Relaxed structures from a DFT study of these cases:
- bis(cyclopentadienyl)dihydridomolybdenum adsorbed on a full inhibitor layer of acetylacetone (enol) (bound by Hacac → C5H7O2* + ½ H2; 2.7 per nm²) on bare W(110)
- the reaction MoCp2H2 → C10H11Mo* + H* (by C-H scission; MoCp2H2 = bis(cyclopentadienyl)dihydridomolybdenum) at a full inhibitor layer of acetylacetone (enol) (bound by Hacac → C5H7O2* + ½ H2; 2.7 per nm²) on bare W(110)
- the reaction MoCp2H2 → MoH(C5H5)2* + H* (MoCp2H2 = bis(cyclopentadienyl)dihydridomolybdenum) at a full inhibitor layer of acetylacetone (enol) (bound by Hacac → C5H7O2* + ½ H2; 2.7 per nm²) on bare W(110)
- the reaction [C5H7O2]* + MoCp2H2 → H* + [C5H7O2]MoH(C5H5)2* (MoCp2H2 = bis(cyclopentadienyl)dihydridomolybdenum) at a full inhibitor layer of acetylacetone (enol) (bound by Hacac → C5H7O2* + ½ H2; 2.7 per nm²) on bare W(110)
- bis(cyclopentadienyl)dihydridomolybdenum adsorbed on a full inhibitor layer of acetylacetone (enol) (bound by Hacac → C5H7O2* + ½ H2; 2.7 per nm²), less one molecule per cell, on bare W(110)
- the reaction MoCp2H2 → MoH(C5H5)2* + H* (MoCp2H2 = bis(cyclopentadienyl)dihydridomolybdenum) at a full inhibitor layer of acetylacetone (enol) (bound by Hacac → C5H7O2* + ½ H2; 2.7 per nm²), less one molecule per cell, on bare W(110)

They can include metastable forms and reference structures, such as a clean host or a free molecule. Learned potentials proposed many of the starting structures, and made any amorphous part.

A slab (C25H33MoO6W84), relaxed in r2SCAN+rVV10 with the first 42 atoms held:
149
Lattice="12.9382 0 0 -5.9863 11.47 0 0 0 25" pbc="T T F"
W 3.862 0.273 6
W 11.586 0.819 6
W 6.373 1.365 6
W 1.159 1.912 6
W 8.883 2.458 6
W 3.669 3.004 6
W -1.545 3.55 6
W 6.179 4.096 6
W 0.965 4.643 6
W 8.69 5.189 6
W 3.476 5.735 6
W -1.738 6.281 6
W 5.986 6.827 6
W 0.772 7.374 6
W 8.497 7.92 6
W 3.283 8.466 6
W -1.931 9.012 6
W 5.793 9.558 6
W 0.579 10.104 6
W -4.635 10.651 6
W 3.09 11.197 6
W 0 0 8.235
W 7.724 0.546 8.235
W 2.51 1.092 8.235
W 10.235 1.639 8.235
W 5.021 2.185 8.235
W -0.193 2.731 8.235
W 7.531 3.277 8.235
W 2.317 3.823 8.235
W 10.042 4.37 8.235
W 4.828 4.916 8.235
W -0.386 5.462 8.235
W 7.338 6.008 8.235
W 2.124 6.554 8.235
W -3.09 7.101 8.235
W 4.635 7.647 8.235
W -0.579 8.193 8.235
W 7.145 8.739 8.235
W 1.931 9.285 8.235
W -3.283 9.832 8.235
W 4.441 10.378 8.235
W -0.772 10.924 8.235
W 3.836 0.268 10.444
W 3.663 2.997 10.432
W 8.676 5.192 10.438
W 6.001 6.818 10.449
W 0.787 7.388 10.448
W -1.921 9.001 10.441
W 0.604 10.121 10.447
W 11.579 0.822 10.479
W 6.377 1.347 10.491
W 1.142 1.895 10.511
W 8.874 2.463 10.481
W -1.535 3.521 10.505
W 6.169 4.084 10.459
W 0.967 4.654 10.485
W 3.465 5.722 10.509
W -1.757 6.247 10.462
W 8.51 7.93 10.491
W 3.27 8.444 10.484
W 5.771 9.57 10.464
W -4.657 10.629 10.534
W 3.094 11.189 10.494
W -0.592 8.144 12.504
W 2.537 1.052 12.613
W 4.978 2.13 12.646
W 7.516 3.296 12.612
W 4.866 4.933 12.61
W -0.327 5.539 12.628
W 7.323 5.974 12.592
W 4.408 10.297 12.623
W 7.755 0.586 12.714
W -0.141 2.761 12.737
W 2.344 3.71 12.738
W 9.957 4.397 12.692
W -3.127 7.085 12.663
W 4.689 7.639 12.68
W 7.084 8.697 12.689
W -3.131 9.788 12.712
W -0.799 10.878 12.655
W 10.18 1.535 12.77
W 2.109 6.533 12.786
W 1.867 9.265 12.787
W 6.882 11.391 12.836
O -1.14 4.25 13.982
O 0.946 10.775 14.127
O 11.909 1.63 14.243
O 7.228 1.97 14.235
O -3.587 11.185 14.223
O -3.416 8.441 14.323
H 1.495 8.197 14.355
H 4.707 7.279 14.525
C 9.913 3.059 14.601
C 3.43 4.81 14.568
C 5.152 0.802 14.713
C 5.878 2.066 14.696
C 10.56 4.371 14.702
C 1.16 5.47 14.717
C 8.15 8.437 14.664
C -0.357 10.895 14.725
C -4.926 11.103 14.728
C 1.291 3.975 14.818
H 4.496 4.884 14.848
C 2.547 6.001 14.841
C 7.496 9.719 14.798
C 10.6 1.758 14.864
C 2.671 3.62 14.924
Mo 3.234 8.215 14.906
H 8.957 3.032 15.117
H 4.198 0.863 15.231
H 0.516 3.375 15.272
H 0.404 5.979 15.312
H 8.238 6.391 15.27
H 3.058 2.723 15.379
H 6.609 9.643 15.408
H 4.964 10.552 15.425
C 7.822 7.336 15.639
H -0.363 8.947 15.593
H 6.293 3.91 15.708
H -2.013 6.22 15.726
H 6.747 7.2 15.728
H 2.35 10.951 15.719
H 2.735 6.478 15.839
C -0.687 9.963 15.837
H 1.195 1.467 15.856
C 5.867 2.926 15.93
C -2.281 5.182 15.95
C 1.003 0.406 16.018
H -1.772 9.945 15.957
C 4.304 9.919 15.993
C 2.897 10.113 16.114
C 10.584 1.462 16.338
H 4.865 3.059 16.334
H 0.033 0.309 16.499
H 9.691 5.181 16.456
H 11.045 0.528 16.632
H -1.54 4.762 16.642
H 8.258 7.54 16.628
H 1.763 0.015 16.707
H 9.55 1.448 16.687
H 6.483 2.456 16.708
C 4.653 8.761 16.734
H 5.639 8.343 16.846
H -0.235 10.274 16.788
H 11.103 2.272 16.867
C 2.382 9.049 16.919
H 1.358 8.906 17.221
C 3.474 8.228 17.298
H 3.417 7.335 17.903

A slab (C25H33MoO6W84), relaxed in r2SCAN+rVV10 with the first 42 atoms held:
149
Lattice="12.9382 0 0 -5.9863 11.47 0 0 0 25" pbc="T T F"
W 3.862 0.273 6
W 11.586 0.819 6
W 6.373 1.365 6
W 1.159 1.912 6
W 8.883 2.458 6
W 3.669 3.004 6
W -1.545 3.55 6
W 6.179 4.096 6
W 0.965 4.643 6
W 8.69 5.189 6
W 3.476 5.735 6
W -1.738 6.281 6
W 5.986 6.827 6
W 0.772 7.374 6
W 8.497 7.92 6
W 3.283 8.466 6
W -1.931 9.012 6
W 5.793 9.558 6
W 0.579 10.104 6
W -4.635 10.651 6
W 3.09 11.197 6
W 0 0 8.235
W 7.724 0.546 8.235
W 2.51 1.092 8.235
W 10.235 1.639 8.235
W 5.021 2.185 8.235
W -0.193 2.731 8.235
W 7.531 3.277 8.235
W 2.317 3.823 8.235
W 10.042 4.37 8.235
W 4.828 4.916 8.235
W -0.386 5.462 8.235
W 7.338 6.008 8.235
W 2.124 6.554 8.235
W -3.09 7.101 8.235
W 4.635 7.647 8.235
W -0.579 8.193 8.235
W 7.145 8.739 8.235
W 1.931 9.285 8.235
W -3.283 9.832 8.235
W 4.441 10.378 8.235
W -0.772 10.924 8.235
W 8.673 5.199 10.448
W 0.76 7.375 10.44
W -1.924 8.995 10.446
W 3.102 11.187 10.442
W 3.845 0.284 10.462
W 11.596 0.822 10.45
W 6.367 1.346 10.498
W 1.156 1.897 10.515
W 8.867 2.462 10.452
W 3.668 3.009 10.486
W -1.537 3.526 10.499
W 6.165 4.069 10.481
W 0.96 4.638 10.487
W 3.464 5.708 10.49
W -1.757 6.25 10.469
W 5.974 6.809 10.486
W 8.505 7.926 10.503
W 3.277 8.438 10.461
W 5.786 9.558 10.451
W 0.601 10.114 10.476
W -4.644 10.63 10.523
W 4.431 10.298 12.53
W 2.554 1.095 12.615
W 10.167 1.57 12.648
W 7.548 3.315 12.577
W -0.392 5.496 12.613
W 7.319 5.981 12.628
W -0.602 8.134 12.575
W 1.903 9.283 12.649
W 7.824 0.512 12.706
W -0.187 2.766 12.716
W 9.958 4.361 12.725
W 4.852 4.901 12.72
W 2.069 6.545 12.68
W -3.112 7.087 12.677
W 4.61 7.596 12.686
W 7.045 8.687 12.694
W -3.163 9.824 12.713
W -0.821 10.857 12.653
W 5.022 2.096 12.812
W 2.31 3.833 12.785
W 6.907 11.388 12.834
H 1.064 7.94 13.673
O 11.946 1.483 14.15
O 7.151 1.922 14.071
O -0.963 4.169 14.126
O -3.504 8.479 14.278
O 1.455 10.676 14.316
O -3.6 11.213 14.251
H 1.562 3.13 14.431
H 4.75 4.584 14.556
C 10.637 1.536 14.727
C 10.68 4.183 14.748
C 8.074 8.477 14.682
C 0.074 10.648 14.679
C -4.937 11.143 14.738
C 5.375 0.463 14.752
C 5.905 1.843 14.804
C 10.068 2.863 14.772
Mo 3.345 5.661 14.812
C 7.433 9.79 14.775
H 5.179 8.14 15
C 2.097 3.847 15.229
H 4.429 0.368 15.283
H 9.105 2.862 15.277
H 2.576 8.675 15.365
H 6.551 9.746 15.409
H 4.673 10.992 15.438
H 7.939 6.481 15.513
H 0.096 8.633 15.46
C 4.485 7.551 15.602
H 3.716 2.405 15.688
H -2.003 6.079 15.71
C -0.237 9.635 15.746
C 10.326 0.513 15.768
H 0.945 1.549 15.817
H 0.285 5.046 15.829
C 7.889 7.527 15.834
C 3.106 7.849 15.809
H 9.244 0.458 15.897
H -1.314 9.593 15.917
C 0.885 0.478 15.993
H 6.376 3.576 15.969
C -2.344 5.068 15.951
C 6.146 2.519 16.127
C 2.932 3.016 16.091
C 1.067 4.374 16.136
H 9.554 5.129 16.27
H 6.947 7.704 16.341
C 4.818 6.448 16.445
H -0.075 0.267 16.458
H 5.776 5.961 16.511
H 7.004 2.04 16.616
H 8.698 7.7 16.554
H 1.674 0.204 16.702
H 10.787 0.744 16.735
H 0.263 9.907 16.686
H 5.298 2.448 16.802
H -1.753 4.669 16.784
C 2.598 6.93 16.75
C 3.655 6.066 17.144
H 1.581 6.885 17.103
C 2.457 3.059 17.377
C 1.302 3.902 17.404
H 3.57 5.229 17.816
H 2.877 2.541 18.231
H 0.738 4.167 18.29

A slab (C25H33MoO6W84), relaxed in r2SCAN+rVV10 with the first 42 atoms held:
149
Lattice="12.9382 0 0 -5.9863 11.47 0 0 0 25" pbc="T T F"
W 3.862 0.273 6
W 11.586 0.819 6
W 6.373 1.365 6
W 1.159 1.912 6
W 8.883 2.458 6
W 3.669 3.004 6
W -1.545 3.55 6
W 6.179 4.096 6
W 0.965 4.643 6
W 8.69 5.189 6
W 3.476 5.735 6
W -1.738 6.281 6
W 5.986 6.827 6
W 0.772 7.374 6
W 8.497 7.92 6
W 3.283 8.466 6
W -1.931 9.012 6
W 5.793 9.558 6
W 0.579 10.104 6
W -4.635 10.651 6
W 3.09 11.197 6
W 0 0 8.235
W 7.724 0.546 8.235
W 2.51 1.092 8.235
W 10.235 1.639 8.235
W 5.021 2.185 8.235
W -0.193 2.731 8.235
W 7.531 3.277 8.235
W 2.317 3.823 8.235
W 10.042 4.37 8.235
W 4.828 4.916 8.235
W -0.386 5.462 8.235
W 7.338 6.008 8.235
W 2.124 6.554 8.235
W -3.09 7.101 8.235
W 4.635 7.647 8.235
W -0.579 8.193 8.235
W 7.145 8.739 8.235
W 1.931 9.285 8.235
W -3.283 9.832 8.235
W 4.441 10.378 8.235
W -0.772 10.924 8.235
W 3.834 0.27 10.446
W 3.663 2.999 10.43
W 8.68 5.191 10.437
W 6.006 6.816 10.446
W -1.928 9.006 10.435
W 11.581 0.822 10.478
W 6.379 1.346 10.489
W 1.141 1.896 10.51
W 8.876 2.465 10.479
W -1.536 3.518 10.505
W 6.172 4.083 10.457
W 0.97 4.651 10.483
W 3.471 5.725 10.507
W -1.754 6.248 10.46
W 0.778 7.387 10.454
W 8.513 7.931 10.487
W 3.266 8.446 10.486
W 5.771 9.567 10.464
W 0.597 10.12 10.46
W -4.658 10.632 10.529
W 3.093 11.186 10.498
W -0.597 8.123 12.543
W 2.531 1.06 12.607
W 4.983 2.139 12.641
W 7.523 3.29 12.613
W 4.863 4.926 12.61
W -0.313 5.521 12.627
W 7.328 5.972 12.583
W 4.421 10.29 12.626
W 7.761 0.589 12.717
W -0.149 2.763 12.741
W 2.341 3.708 12.742
W 9.959 4.4 12.689
W -3.112 7.093 12.662
W 4.701 7.632 12.681
W 7.11 8.7 12.676
W -3.132 9.787 12.715
W -0.814 10.897 12.657
W 10.183 1.532 12.773
W 2.13 6.55 12.782
W 1.84 9.246 12.809
W 6.883 11.386 12.826
H 0.621 8.375 13.926
O -1.134 4.249 13.99
O 0.948 10.781 14.128
O 7.245 1.972 14.242
O -3.611 11.186 14.212
O 11.899 1.641 14.253
O -3.414 8.444 14.33
H 4.877 7.329 14.526
C 9.907 3.073 14.602
C 3.439 4.804 14.557
C 5.153 0.823 14.687
C 5.891 2.082 14.687
C 10.562 4.38 14.701
C 1.176 5.495 14.706
C 8.15 8.433 14.666
C -0.36 10.911 14.725
C -4.948 11.096 14.731
C 1.297 4 14.833
H 4.507 4.874 14.839
C 2.574 6.014 14.823
Mo 3.357 8.179 14.833
C 7.488 9.709 14.802
C 10.592 1.772 14.866
C 2.67 3.63 14.936
H 8.952 3.05 15.12
H 4.2 0.889 15.208
H 0.515 3.409 15.288
H 0.428 6.018 15.3
H 8.206 6.378 15.258
H 3.046 2.727 15.388
H 6.589 9.621 15.396
C 7.82 7.331 15.637
H 4.964 10.53 15.56
H 6.31 3.916 15.716
H -2.005 6.232 15.717
H -0.434 8.991 15.661
H 2.339 10.901 15.702
H 2.795 6.468 15.821
H 6.743 7.225 15.752
H 1.166 1.465 15.85
C 5.875 2.933 15.926
C -2.28 5.197 15.945
C -0.7 10.028 15.874
C 0.986 0.403 16.019
H -1.782 10.067 16.013
C 4.278 9.883 16.078
C 2.864 10.053 16.101
C 10.554 1.465 16.336
H 4.871 3.07 16.323
H 9.69 5.203 16.447
H 0.021 0.298 16.508
H 11.04 0.546 16.633
H -1.544 4.776 16.642
H 8.281 7.522 16.617
H 1.756 0.022 16.704
H 9.514 1.415 16.664
H 6.482 2.452 16.705
C 4.594 8.707 16.802
C 2.308 8.965 16.835
H -0.216 10.355 16.803
H 11.035 2.287 16.882
H 5.579 8.301 16.968
H 1.269 8.802 17.065
C 3.386 8.144 17.264
H 3.302 7.239 17.849

A slab (C25H33MoO6W84), relaxed in r2SCAN+rVV10 with the first 42 atoms held:
149
Lattice="12.9382 0 0 -5.9863 11.47 0 0 0 25" pbc="T T F"
W 3.862 0.273 6
W 11.586 0.819 6
W 6.373 1.365 6
W 1.159 1.912 6
W 8.883 2.458 6
W 3.669 3.004 6
W -1.545 3.55 6
W 6.179 4.096 6
W 0.965 4.643 6
W 8.69 5.189 6
W 3.476 5.735 6
W -1.738 6.281 6
W 5.986 6.827 6
W 0.772 7.374 6
W 8.497 7.92 6
W 3.283 8.466 6
W -1.931 9.012 6
W 5.793 9.558 6
W 0.579 10.104 6
W -4.635 10.651 6
W 3.09 11.197 6
W 0 0 8.235
W 7.724 0.546 8.235
W 2.51 1.092 8.235
W 10.235 1.639 8.235
W 5.021 2.185 8.235
W -0.193 2.731 8.235
W 7.531 3.277 8.235
W 2.317 3.823 8.235
W 10.042 4.37 8.235
W 4.828 4.916 8.235
W -0.386 5.462 8.235
W 7.338 6.008 8.235
W 2.124 6.554 8.235
W -3.09 7.101 8.235
W 4.635 7.647 8.235
W -0.579 8.193 8.235
W 7.145 8.739 8.235
W 1.931 9.285 8.235
W -3.283 9.832 8.235
W 4.441 10.378 8.235
W -0.772 10.924 8.235
W 3.839 0.267 10.45
W 3.655 3.006 10.431
W 8.667 5.197 10.425
W 5.996 6.816 10.449
W -1.922 9.004 10.443
W 11.583 0.824 10.481
W 6.379 1.345 10.491
W 1.145 1.881 10.498
W 8.869 2.46 10.471
W -1.539 3.523 10.513
W 6.169 4.081 10.457
W 0.966 4.648 10.483
W 3.468 5.734 10.493
W -1.746 6.26 10.455
W 0.775 7.375 10.475
W 8.513 7.929 10.49
W 3.268 8.452 10.486
W 5.776 9.569 10.463
W 0.602 10.112 10.455
W -4.649 10.627 10.531
W 3.1 11.192 10.494
W 2.546 1.069 12.61
W 4.986 2.135 12.645
W 7.528 3.286 12.629
W 9.955 4.4 12.614
W 4.824 4.935 12.623
W -0.334 5.442 12.647
W 7.315 5.973 12.586
W -0.589 8.088 12.562
W 4.43 10.315 12.623
W 7.79 0.593 12.72
W -0.137 2.766 12.736
W 2.326 3.749 12.659
W -3.11 7.089 12.667
W 4.696 7.638 12.683
W 7.108 8.7 12.676
W -3.119 9.782 12.713
W -0.79 10.877 12.656
W 10.196 1.59 12.766
W 2.149 6.529 12.813
W 1.875 9.263 12.771
W 6.897 11.382 12.833
H 0.911 7.96 13.782
O 0.956 10.757 14.105
O 11.979 1.588 14.214
O -3.562 11.191 14.216
O 7.301 1.985 14.269
O -0.593 4.216 14.282
O -3.428 8.443 14.324
C 3.277 4.855 14.433
C 10.171 3.192 14.547
H 5.029 7.635 14.531
C -1.958 4.422 14.606
H 4.41 4.872 14.612
C 5.195 0.823 14.702
C 5.934 2.081 14.686
C 8.135 8.451 14.663
C -0.342 10.905 14.72
C -4.9 11.117 14.72
C 10.695 1.83 14.845
C 7.499 9.747 14.793
Mo 3.415 8.256 14.867
C 2.527 3.734 15.011
C 2.619 6.117 14.97
H 9.232 3.298 15.087
H 4.244 0.902 15.225
H 2.999 2.783 15.209
H 8.162 6.407 15.289
H 6.604 9.684 15.396
H 4.958 10.646 15.547
H -1.709 6.32 15.592
H 3.542 6.578 15.551
H -0.388 8.958 15.589
H 6.288 3.954 15.663
C 7.803 7.374 15.661
H 2.327 10.981 15.692
H 1.147 1.525 15.77
C -2.086 5.315 15.808
H 6.729 7.286 15.801
C -0.692 9.98 15.832
C 5.86 2.973 15.894
C 1.55 4.288 15.912
C 1.577 5.647 15.882
H -1.778 9.981 15.942
C 1.011 0.464 15.982
H 9.81 5.394 16.114
C 4.281 9.993 16.068
C 2.864 10.143 16.098
H 4.834 3.112 16.232
C 10.634 1.574 16.326
H 0.891 6.309 16.395
H 0.054 0.338 16.48
H 0.852 3.69 16.484
H 9.592 1.613 16.647
H -1.511 4.902 16.646
H 8.289 7.572 16.627
H 1.798 0.133 16.672
H 11.045 0.63 16.655
H 6.435 2.53 16.717
H 11.176 2.374 16.846
C 4.613 8.828 16.808
H -0.244 10.286 16.786
C 2.328 9.059 16.852
H 5.602 8.44 16.986
H 1.291 8.876 17.074
C 3.409 8.255 17.279
H 3.327 7.336 17.841
